Relaxed structures from a DFT study of the gas-phase reaction Hf(CH3)2Cp2 + cyclo[CH2SiH2CH2SiH2] → Hf(CH2SiH2CH2SiH2(cyclo[CHCHCHCHCH]))(CH3)2Cp; second reactant: a molecular model of a carbosilane ring of two Si, surface modeled: a low-k organosilicate

They can include metastable forms and fragments. Learned potentials proposed many of the starting structures.

A free molecule (14 C, 24 H, 1 Hf and 2 Si atoms, singlet), relaxed in ωB97X-D3(BJ):
41
pbc="F F F"
Hf -1.091 -1.063 0.703
C -1.465 -1.343 -1.49
H -1.816 -0.436 -2.012
H -2.289 -2.081 -1.523
Si -0.009 -2.047 -2.39
H -0.283 -2.296 -3.837
H 0.368 -3.361 -1.789
C 1.471 -0.879 -2.286
H 2.015 -0.873 -3.244
H 2.162 -1.226 -1.504
Si 0.904 0.827 -1.847
H 0.19 0.811 -0.548
H -0.037 1.339 -2.883
C 2.3 2.096 -1.612
H 2.864 2.159 -2.555
C 1.596 3.327 -1.153
H 0.974 3.953 -1.795
C 1.803 3.48 0.182
H 1.37 4.259 0.813
C 2.701 2.429 0.648
H 3.036 2.302 1.68
C 3.04 1.636 -0.403
H 3.697 0.764 -0.377
C -1.797 -3.061 1.367
H -1.236 -3.806 0.77
H -2.873 -3.243 1.194
H -1.59 -3.27 2.431
C 1.057 -1.338 1.247
H 1.489 -2.139 0.617
H 1.721 -0.462 1.19
H 1.089 -1.714 2.288
C -2.744 -0.302 2.448
H -3.284 -1.061 3.012
C -1.499 0.277 2.804
H -0.905 0.028 3.684
C -1.139 1.204 1.797
H -0.223 1.795 1.761
C -2.166 1.205 0.816
H -2.18 1.805 -0.094
C -3.156 0.275 1.219
H -4.064 0.029 0.668
